Relaxed surfaces of Ge5Te2S8 (P-4)

Miller indices refer to the conventional cell with roughly a = 8.3 Å, c = 15.4 Å. A slab's termination, or an adsorbate's site, needn't be the most stable one. Unless it was free, the lattice is the bulk crystal's, which may come from another functional.

A (001) slab (20 Ge, 32 S and 8 Te atoms), relaxed in r2SCAN with the first 22 atoms held:
60
Lattice="8.6484 0 0 0 17.2968 0 0 0 29.3687" pbc="T T F"
Ge 3.653 1.592 12.399
Ge 4.995 7.057 12.399
Ge 3.653 10.24 12.399
Ge 4.995 15.705 12.399
S 2.727 3.247 13.563
S 5.922 5.401 13.563
S 2.727 11.896 13.563
S 5.922 14.049 13.563
S 4.324 0 13.802
S 4.324 8.648 13.802
Ge 4.324 4.324 14.684
Ge 4.324 12.973 14.684
S 0 4.324 15.567
S 0 12.973 15.567
S 5.401 2.727 15.805
S 3.247 5.922 15.805
S 5.401 11.375 15.805
S 3.247 14.57 15.805
Ge 7.057 3.653 16.97
Ge 1.592 4.995 16.97
Ge 7.057 12.302 16.97
Ge 1.592 13.644 16.97
Ge 0 0 6.886
Te 7.643 1.856 8.438
Te 0.661 7.465 8.414
Te 7.987 9.832 8.414
Te 1.005 15.44 8.438
S 4.324 0 8.62
S 4.324 8.648 8.604
Ge 5.964 0.681 9.992
Ge 2.66 8.068 9.98
Ge 5.989 9.229 9.98
Ge 2.684 16.615 9.992
S 1.866 1.011 11.183
S 5.336 2.436 11.223
S 3.249 6.288 11.204
S 6.779 7.541 11.19
S 1.869 9.756 11.19
S 5.399 11.009 11.204
S 3.313 14.861 11.223
S 6.783 16.286 11.183
S 6.209 5.368 18.104
S 2.44 11.929 18.104
S 7.548 1.875 18.184
S 2.353 3.281 18.207
S 1.02 6.791 18.175
S 7.628 10.506 18.175
S 6.295 14.016 18.207
S 1.101 15.422 18.184
Ge 7.946 6.007 19.349
Ge 0.702 11.289 19.349
Ge 0.555 2.697 19.413
Ge 8.093 14.6 19.413
S 8.557 4.369 20.755
S 0.091 12.928 20.755
Te 6.768 7.719 20.866
Te 1.881 9.578 20.866
Te 1.163 0.698 20.986
Te 7.485 16.599 20.986
Ge 0 8.648 22.435
